Relaxed surfaces of FePO4 (P3121)

Miller indices refer to the conventional cell with roughly a = 5.0 Å, c = 11.2 Å. A slab's termination, or an adsorbate's site, needn't be the most stable one. Unless it was free, the lattice is the bulk crystal's, which may come from another functional.

A (01-12) slab (18 Fe, 72 O and 18 P atoms), relaxed in r2SCAN with the first 44 atoms held:
108
Lattice="5.0601 0 0 0 28.5598 0 0 0 24.914" pbc="T T F"
O 1.409 1.821 10.194
O 1.409 16.101 10.194
O 3.84 8.917 10.53
O 3.84 23.197 10.53
O 1.31 11.02 10.925
O 1.31 25.3 10.925
O 3.939 3.836 11.26
O 3.939 18.116 11.26
Fe 1.373 1.459 12.028
P 3.906 8.603 12.033
Fe 1.373 15.739 12.028
P 3.906 22.883 12.033
O 0.671 5.367 12.086
O 3.358 12.822 12.1
O 0.671 19.646 12.086
O 3.358 27.102 12.1
O 3.079 7.339 12.313
O 3.079 21.619 12.313
O 0.293 14.269 12.434
O 0.293 28.548 12.434
P 4.838 4.173 12.457
O 0.293 8.357 12.48
Fe 2.315 11.313 12.457
P 4.838 18.453 12.457
O 0.293 22.637 12.48
Fe 2.315 25.593 12.457
O 3.079 1.007 12.601
O 3.079 15.287 12.601
O 0.671 2.98 12.828
O 3.358 9.804 12.814
O 0.671 17.259 12.828
O 3.358 24.084 12.814
Fe 1.373 6.887 12.886
P 3.906 14.023 12.881
Fe 1.373 21.167 12.886
P 3.906 28.303 12.881
O 3.939 4.51 13.654
O 3.939 18.79 13.654
O 1.31 11.606 13.989
O 1.31 25.886 13.989
O 3.84 13.709 14.384
O 3.84 27.989 14.384
O 1.409 6.525 14.72
O 1.409 20.805 14.72
O 0.684 7.226 7.932
O 0.684 21.506 7.931
O 2.362 0.444 8.182
O 2.362 14.724 8.183
O 3.14 2.825 8.678
O 0.793 10.204 8.653
O 3.14 17.105 8.678
O 0.792 24.484 8.653
O 2.73 5.851 8.852
O 2.73 20.13 8.851
P 1.259 6.259 8.999
O 2.615 11.891 8.982
P 1.259 20.538 8.998
O 2.615 26.171 8.982
O 0.439 4.964 9.067
Fe 3.647 13.44 9.052
O 0.439 19.244 9.067
Fe 3.646 27.72 9.051
O 0.249 12.607 9.236
O 0.248 26.887 9.236
P 2.621 1.508 9.272
Fe 0.174 8.562 9.277
P 2.621 15.787 9.272
Fe 0.174 22.842 9.277
P 1.224 11.449 9.446
P 1.224 25.729 9.446
Fe 3.777 4.39 9.47
Fe 3.777 18.669 9.47
O 3.739 0.758 10.071
O 3.74 15.039 10.071
O 1.108 7.186 10.244
O 1.108 21.466 10.243
O 1.108 1.16 14.671
O 1.108 15.44 14.67
O 3.74 7.587 14.843
O 3.739 21.868 14.843
Fe 3.777 3.957 15.444
Fe 3.777 18.236 15.444
P 1.224 11.177 15.468
P 1.224 25.457 15.468
P 2.621 6.839 15.642
Fe 0.174 14.064 15.637
P 2.621 21.118 15.642
Fe 0.174 28.344 15.637
O 0.249 10.019 15.678
O 0.248 24.299 15.678
O 0.439 3.382 15.847
O 0.439 17.662 15.847
P 1.259 2.088 15.916
Fe 3.647 9.186 15.862
O 2.615 10.735 15.932
P 1.259 16.367 15.915
Fe 3.646 23.466 15.863
O 2.615 25.015 15.932
O 2.73 2.496 16.063
O 2.73 16.775 16.062
O 3.14 5.521 16.236
O 3.14 19.801 16.236
O 0.793 12.422 16.261
O 0.792 26.702 16.261
O 2.362 7.902 16.731
O 2.362 22.182 16.732
O 0.684 1.12 16.982
O 0.684 15.4 16.982

A (01-12) slab with H added as an adsorbate (18 Fe, 1 H, 72 O and 18 P atoms, net moment 0.9 μB), relaxed in r2SCAN with the first 74 atoms held:
109
Lattice="5.0601 0 0 0 28.5598 0 0 0 24.914" pbc="T T F"
O 0.684 7.226 6.682
O 0.684 21.506 6.681
O 2.362 0.444 6.932
O 2.362 14.724 6.933
O 3.14 2.825 7.428
O 0.793 10.204 7.403
O 3.14 17.105 7.428
O 0.792 24.484 7.403
O 2.73 5.851 7.602
O 2.73 20.13 7.601
P 1.259 6.259 7.749
O 2.615 11.891 7.732
P 1.259 20.538 7.748
O 2.615 26.171 7.732
O 0.439 4.964 7.817
Fe 3.647 13.44 7.802
O 0.439 19.244 7.817
Fe 3.646 27.72 7.801
P 2.621 1.508 8.022
Fe 0.174 8.562 8.027
O 0.249 12.607 7.986
P 2.621 15.787 8.022
Fe 0.174 22.842 8.027
O 0.248 26.887 7.986
Fe 3.777 4.39 8.22
P 1.224 11.449 8.196
Fe 3.777 18.669 8.22
P 1.224 25.729 8.196
O 3.739 0.758 8.821
O 3.74 15.039 8.821
O 1.409 1.821 8.944
O 1.409 16.101 8.944
O 1.108 7.186 8.994
O 1.108 21.466 8.993
O 3.84 8.917 9.28
O 3.84 23.197 9.28
O 1.31 11.02 9.675
O 1.31 25.3 9.675
O 3.939 3.836 10.01
O 3.939 18.116 10.01
Fe 1.373 1.459 10.778
O 0.671 5.367 10.836
P 3.906 8.603 10.783
O 3.358 12.822 10.85
Fe 1.373 15.739 10.778
O 0.671 19.646 10.836
P 3.906 22.883 10.783
O 3.358 27.102 10.85
O 3.079 7.339 11.063
O 3.079 21.619 11.063
P 4.838 4.173 11.207
O 0.293 8.357 11.23
Fe 2.315 11.313 11.207
O 0.293 14.269 11.184
P 4.838 18.453 11.207
O 0.293 22.637 11.23
Fe 2.315 25.593 11.207
O 0.293 28.548 11.184
O 3.079 1.007 11.351
O 3.079 15.287 11.351
O 0.671 2.98 11.578
Fe 1.373 6.887 11.636
O 3.358 9.804 11.564
P 3.906 14.023 11.631
O 0.671 17.259 11.578
Fe 1.373 21.167 11.636
O 3.358 24.084 11.564
P 3.906 28.303 11.631
O 3.939 4.51 12.404
O 3.939 18.79 12.404
O 1.31 11.606 12.739
O 1.31 25.886 12.739
O 3.84 13.709 13.134
O 3.84 27.989 13.134
O 1.146 15.464 13.415
O 1.688 6.723 13.51
O 1.716 20.936 13.496
O 4.016 7.743 13.611
O 4.076 21.86 13.572
Fe 3.992 4.176 14.235
P 1.402 11.293 14.244
Fe 3.838 18.243 14.201
P 1.462 25.441 14.22
P 2.887 7.037 14.415
Fe 0.177 14.118 14.375
P 2.938 21.181 14.392
Fe 0.186 28.113 14.369
Fe 3.944 23.509 14.535
O 0.6 24.207 14.506
O 2.929 25.078 14.48
Fe 3.868 9.376 14.607
O 0.508 10.114 14.628
O 2.851 10.943 14.595
O 0.519 17.705 14.567
O 0.873 1.273 14.653
P 1.311 16.395 14.658
O 2.909 2.744 14.77
O 2.787 16.779 14.815
O 0.642 3.781 14.863
O 0.975 12.559 15.001
O 3.374 19.846 15.018
O 3.38 5.723 15.054
O 1.039 26.616 15.103
P 1.461 2.536 15.215
O 2.629 8.104 15.501
O 2.736 22.265 15.479
O 0.702 15.45 15.724
O 1.435 2.347 16.787
H 1.796 3.095 17.274

A (01-12) slab with H added as an adsorbate (18 Fe, 1 H, 72 O and 18 P atoms, net moment 0.2 μB), relaxed in r2SCAN with the first 74 atoms held:
109
Lattice="5.0601 0 0 0 28.5598 0 0 0 24.914" pbc="T T F"
O 0.684 7.226 6.682
O 0.684 21.506 6.681
O 2.362 0.444 6.932
O 2.362 14.724 6.933
O 3.14 2.825 7.428
O 0.793 10.204 7.403
O 3.14 17.105 7.428
O 0.792 24.484 7.403
O 2.73 5.851 7.602
O 2.73 20.13 7.601
P 1.259 6.259 7.749
O 2.615 11.891 7.732
P 1.259 20.538 7.748
O 2.615 26.171 7.732
O 0.439 4.964 7.817
Fe 3.647 13.44 7.802
O 0.439 19.244 7.817
Fe 3.646 27.72 7.801
P 2.621 1.508 8.022
Fe 0.174 8.562 8.027
O 0.249 12.607 7.986
P 2.621 15.787 8.022
Fe 0.174 22.842 8.027
O 0.248 26.887 7.986
Fe 3.777 4.39 8.22
P 1.224 11.449 8.196
Fe 3.777 18.669 8.22
P 1.224 25.729 8.196
O 3.739 0.758 8.821
O 3.74 15.039 8.821
O 1.409 1.821 8.944
O 1.409 16.101 8.944
O 1.108 7.186 8.994
O 1.108 21.466 8.993
O 3.84 8.917 9.28
O 3.84 23.197 9.28
O 1.31 11.02 9.675
O 1.31 25.3 9.675
O 3.939 3.836 10.01
O 3.939 18.116 10.01
Fe 1.373 1.459 10.778
O 0.671 5.367 10.836
P 3.906 8.603 10.783
O 3.358 12.822 10.85
Fe 1.373 15.739 10.778
O 0.671 19.646 10.836
P 3.906 22.883 10.783
O 3.358 27.102 10.85
O 3.079 7.339 11.063
O 3.079 21.619 11.063
P 4.838 4.173 11.207
O 0.293 8.357 11.23
Fe 2.315 11.313 11.207
O 0.293 14.269 11.184
P 4.838 18.453 11.207
O 0.293 22.637 11.23
Fe 2.315 25.593 11.207
O 0.293 28.548 11.184
O 3.079 1.007 11.351
O 3.079 15.287 11.351
O 0.671 2.98 11.578
Fe 1.373 6.887 11.636
O 3.358 9.804 11.564
P 3.906 14.023 11.631
O 0.671 17.259 11.578
Fe 1.373 21.167 11.636
O 3.358 24.084 11.564
P 3.906 28.303 11.631
O 3.939 4.51 12.404
O 3.939 18.79 12.404
O 1.31 11.606 12.739
O 1.31 25.886 12.739
O 3.84 13.709 13.134
O 3.84 27.989 13.134
O 1.21 1.337 13.39
O 1.141 15.446 13.41
O 1.724 6.666 13.499
O 1.708 20.893 13.473
O 4.049 7.69 13.592
O 4.069 21.833 13.64
Fe 3.985 4.019 14.229
P 1.398 11.253 14.238
Fe 3.822 18.229 14.2
P 1.455 25.437 14.191
Fe 0.184 28.547 14.278
P 2.939 6.944 14.396
Fe 0.194 14.079 14.371
P 2.9 21.149 14.407
Fe 3.865 9.305 14.602
O 0.494 10.075 14.601
O 2.842 10.874 14.58
O 0.496 17.677 14.572
Fe 3.876 23.473 14.621
O 0.489 24.37 14.604
O 2.873 25.143 14.612
P 1.455 2.157 14.684
O 0.638 3.465 14.705
P 1.298 16.372 14.656
O 2.937 2.546 14.797
O 2.771 16.767 14.813
O 3.443 5.627 15.003
O 0.981 12.515 15.009
O 3.324 19.813 15.041
O 1.045 26.802 15.021
O 2.685 8.009 15.495
O 2.613 22.229 15.478
O 0.961 1.133 15.732
O 0.7 15.418 15.72
H 1.571 26.934 15.82

A (01-12) slab (18 Fe, 72 O and 18 P atoms), relaxed in r2SCAN with the first 74 atoms held:
108
Lattice="5.0601 0 0 0 28.5598 0 0 0 24.914" pbc="T T F"
O 0.684 7.226 6.682
O 0.684 21.506 6.681
O 2.362 0.444 6.932
O 2.362 14.724 6.933
O 3.14 2.825 7.428
O 0.793 10.204 7.403
O 3.14 17.105 7.428
O 0.792 24.484 7.403
O 2.73 5.851 7.602
O 2.73 20.13 7.601
P 1.259 6.259 7.749
O 2.615 11.891 7.732
P 1.259 20.538 7.748
O 2.615 26.171 7.732
O 0.439 4.964 7.817
Fe 3.647 13.44 7.802
O 0.439 19.244 7.817
Fe 3.646 27.72 7.801
P 2.621 1.508 8.022
Fe 0.174 8.562 8.027
O 0.249 12.607 7.986
P 2.621 15.787 8.022
Fe 0.174 22.842 8.027
O 0.248 26.887 7.986
Fe 3.777 4.39 8.22
P 1.224 11.449 8.196
Fe 3.777 18.669 8.22
P 1.224 25.729 8.196
O 3.739 0.758 8.821
O 3.74 15.039 8.821
O 1.409 1.821 8.944
O 1.409 16.101 8.944
O 1.108 7.186 8.994
O 1.108 21.466 8.993
O 3.84 8.917 9.28
O 3.84 23.197 9.28
O 1.31 11.02 9.675
O 1.31 25.3 9.675
O 3.939 3.836 10.01
O 3.939 18.116 10.01
Fe 1.373 1.459 10.778
O 0.671 5.367 10.836
P 3.906 8.603 10.783
O 3.358 12.822 10.85
Fe 1.373 15.739 10.778
O 0.671 19.646 10.836
P 3.906 22.883 10.783
O 3.358 27.102 10.85
O 3.079 7.339 11.063
O 3.079 21.619 11.063
P 4.838 4.173 11.207
O 0.293 8.357 11.23
Fe 2.315 11.313 11.207
O 0.293 14.269 11.184
P 4.838 18.453 11.207
O 0.293 22.637 11.23
Fe 2.315 25.593 11.207
O 0.293 28.548 11.184
O 3.079 1.007 11.351
O 3.079 15.287 11.351
O 0.671 2.98 11.578
Fe 1.373 6.887 11.636
O 3.358 9.804 11.564
P 3.906 14.023 11.631
O 0.671 17.259 11.578
Fe 1.373 21.167 11.636
O 3.358 24.084 11.564
P 3.906 28.303 11.631
O 3.939 4.51 12.404
O 3.939 18.79 12.404
O 1.31 11.606 12.739
O 1.31 25.886 12.739
O 3.84 13.709 13.134
O 3.84 27.989 13.134
O 1.147 1.188 13.412
O 1.148 15.462 13.412
O 1.701 6.682 13.499
O 1.701 20.963 13.499
O 4.035 7.684 13.608
O 4.032 21.971 13.612
Fe 3.821 3.988 14.208
P 1.391 11.257 14.239
Fe 3.815 18.27 14.208
P 1.384 25.544 14.241
P 2.913 6.948 14.404
Fe 0.199 14.092 14.367
P 2.911 21.231 14.406
Fe 0.191 28.383 14.37
O 0.494 3.424 14.567
Fe 3.856 9.303 14.614
O 0.479 10.085 14.602
O 2.831 10.871 14.587
O 0.482 17.695 14.567
Fe 3.848 23.589 14.622
O 0.468 24.376 14.605
O 2.822 25.156 14.596
P 1.296 2.119 14.655
P 1.291 16.395 14.656
O 2.767 2.525 14.817
O 2.759 16.81 14.82
O 3.387 5.615 15.005
O 0.979 12.525 15.004
O 3.387 19.898 15.006
O 0.974 26.816 15.001
O 2.665 8.011 15.505
O 2.658 22.291 15.508
O 0.692 1.166 15.717
O 0.693 15.437 15.717

A (01-12) slab (18 Fe, 72 O and 18 P atoms), relaxed in HSE06+D4 with the first 74 atoms held:
108
Lattice="5.0601 0 0 0 28.5598 0 0 0 24.914" pbc="T T F"
O 0.684 7.226 6.682
O 0.684 21.506 6.681
O 2.362 0.444 6.932
O 2.362 14.724 6.933
O 3.14 2.825 7.428
O 0.793 10.204 7.403
O 3.14 17.105 7.428
O 0.792 24.484 7.403
O 2.73 5.851 7.602
O 2.73 20.13 7.601
P 1.259 6.259 7.749
O 2.615 11.891 7.732
P 1.259 20.538 7.748
O 2.615 26.171 7.732
O 0.439 4.964 7.817
Fe 3.647 13.44 7.802
O 0.439 19.244 7.817
Fe 3.646 27.72 7.801
P 2.621 1.508 8.022
Fe 0.174 8.562 8.027
O 0.249 12.607 7.986
P 2.621 15.787 8.022
Fe 0.174 22.842 8.027
O 0.248 26.887 7.986
Fe 3.777 4.39 8.22
P 1.224 11.449 8.196
Fe 3.777 18.669 8.22
P 1.224 25.729 8.196
O 3.739 0.758 8.821
O 3.74 15.039 8.821
O 1.409 1.821 8.944
O 1.409 16.101 8.944
O 1.108 7.186 8.994
O 1.108 21.466 8.993
O 3.84 8.917 9.28
O 3.84 23.197 9.28
O 1.31 11.02 9.675
O 1.31 25.3 9.675
O 3.939 3.836 10.01
O 3.939 18.116 10.01
Fe 1.373 1.459 10.778
O 0.671 5.367 10.836
P 3.906 8.603 10.783
O 3.358 12.822 10.85
Fe 1.373 15.739 10.778
O 0.671 19.646 10.836
P 3.906 22.883 10.783
O 3.358 27.102 10.85
O 3.079 7.339 11.063
O 3.079 21.619 11.063
P 4.838 4.173 11.207
O 0.293 8.357 11.23
Fe 2.315 11.313 11.207
O 0.293 14.269 11.184
P 4.838 18.453 11.207
O 0.293 22.637 11.23
Fe 2.315 25.593 11.207
O 0.293 28.548 11.184
O 3.079 1.007 11.351
O 3.079 15.287 11.351
O 0.671 2.98 11.578
Fe 1.373 6.887 11.636
O 3.358 9.804 11.564
P 3.906 14.023 11.631
O 0.671 17.259 11.578
Fe 1.373 21.167 11.636
O 3.358 24.084 11.564
P 3.906 28.303 11.631
O 3.939 4.51 12.404
O 3.939 18.79 12.404
O 1.31 11.606 12.739
O 1.31 25.886 12.739
O 3.84 13.709 13.134
O 3.84 27.989 13.134
O 1.143 1.181 13.403
O 1.143 15.461 13.403
O 1.706 6.689 13.489
O 1.706 20.969 13.489
O 4.032 7.688 13.606
O 4.031 21.968 13.607
Fe 3.808 3.988 14.2
P 1.383 11.254 14.233
Fe 3.808 18.268 14.2
P 1.383 25.534 14.233
P 2.913 6.949 14.394
Fe 0.207 14.089 14.352
P 2.913 21.228 14.394
Fe 0.207 28.369 14.352
P 1.282 2.113 14.64
O 0.467 3.404 14.559
Fe 3.849 9.3 14.607
O 0.464 10.092 14.592
O 2.816 10.856 14.58
P 1.282 16.393 14.64
O 0.467 17.684 14.559
Fe 3.849 23.58 14.607
O 0.464 24.372 14.592
O 2.816 25.136 14.58
O 2.743 2.538 14.797
O 2.743 16.818 14.797
O 3.38 5.616 14.987
O 0.976 12.524 14.991
O 3.38 19.896 14.987
O 0.976 26.804 14.991
O 2.666 8.009 15.492
O 2.665 22.289 15.492
O 0.69 1.151 15.696
O 0.69 15.431 15.696

A (01-12) slab with H added as an adsorbate (18 Fe, 1 H, 72 O and 18 P atoms, net moment 1 μB), relaxed in HSE06+D4 with the first 74 atoms held:
109
Lattice="5.0601 0 0 0 28.5598 0 0 0 24.914" pbc="T T F"
O 0.684 7.226 6.682
O 0.684 21.506 6.681
O 2.362 0.444 6.932
O 2.362 14.724 6.933
O 3.14 2.825 7.428
O 0.793 10.204 7.403
O 3.14 17.105 7.428
O 0.792 24.484 7.403
O 2.73 5.851 7.602
O 2.73 20.13 7.601
P 1.259 6.259 7.749
O 2.615 11.891 7.732
P 1.259 20.538 7.748
O 2.615 26.171 7.732
O 0.439 4.964 7.817
Fe 3.647 13.44 7.802
O 0.439 19.244 7.817
Fe 3.646 27.72 7.801
P 2.621 1.508 8.022
Fe 0.174 8.562 8.027
O 0.249 12.607 7.986
P 2.621 15.787 8.022
Fe 0.174 22.842 8.027
O 0.248 26.887 7.986
Fe 3.777 4.39 8.22
P 1.224 11.449 8.196
Fe 3.777 18.669 8.22
P 1.224 25.729 8.196
O 3.739 0.758 8.821
O 3.74 15.039 8.821
O 1.409 1.821 8.944
O 1.409 16.101 8.944
O 1.108 7.186 8.994
O 1.108 21.466 8.993
O 3.84 8.917 9.28
O 3.84 23.197 9.28
O 1.31 11.02 9.675
O 1.31 25.3 9.675
O 3.939 3.836 10.01
O 3.939 18.116 10.01
Fe 1.373 1.459 10.778
O 0.671 5.367 10.836
P 3.906 8.603 10.783
O 3.358 12.822 10.85
Fe 1.373 15.739 10.778
O 0.671 19.646 10.836
P 3.906 22.883 10.783
O 3.358 27.102 10.85
O 3.079 7.339 11.063
O 3.079 21.619 11.063
P 4.838 4.173 11.207
O 0.293 8.357 11.23
Fe 2.315 11.313 11.207
O 0.293 14.269 11.184
P 4.838 18.453 11.207
O 0.293 22.637 11.23
Fe 2.315 25.593 11.207
O 0.293 28.548 11.184
O 3.079 1.007 11.351
O 3.079 15.287 11.351
O 0.671 2.98 11.578
Fe 1.373 6.887 11.636
O 3.358 9.804 11.564
P 3.906 14.023 11.631
O 0.671 17.259 11.578
Fe 1.373 21.167 11.636
O 3.358 24.084 11.564
P 3.906 28.303 11.631
O 3.939 4.51 12.404
O 3.939 18.79 12.404
O 1.31 11.606 12.739
O 1.31 25.886 12.739
O 3.84 13.709 13.134
O 3.84 27.989 13.134
O 1.149 15.459 13.393
O 1.694 6.741 13.501
O 1.729 20.928 13.481
O 4.013 7.762 13.593
O 4.085 21.848 13.555
Fe 4.002 4.177 14.228
P 1.397 11.292 14.238
Fe 3.84 18.245 14.191
P 1.466 25.428 14.212
Fe 0.195 14.116 14.35
P 2.896 7.044 14.398
P 2.95 21.176 14.372
O 2.931 25.049 14.448
Fe 0.193 28.106 14.387
O 0.517 17.693 14.541
Fe 3.955 23.501 14.505
O 0.604 24.191 14.478
O 0.884 1.295 14.64
Fe 3.867 9.379 14.585
O 0.5 10.117 14.617
O 2.842 10.93 14.581
P 1.313 16.393 14.627
O 2.913 2.767 14.752
O 0.654 3.799 14.832
O 2.784 16.779 14.78
O 3.395 5.739 15.027
O 0.976 12.556 14.989
O 3.378 19.841 14.999
O 1.056 26.584 15.107
P 1.467 2.552 15.191
O 2.649 8.116 15.48
O 2.753 22.259 15.453
O 0.709 15.443 15.688
O 1.445 2.39 16.764
H 1.809 3.143 17.237
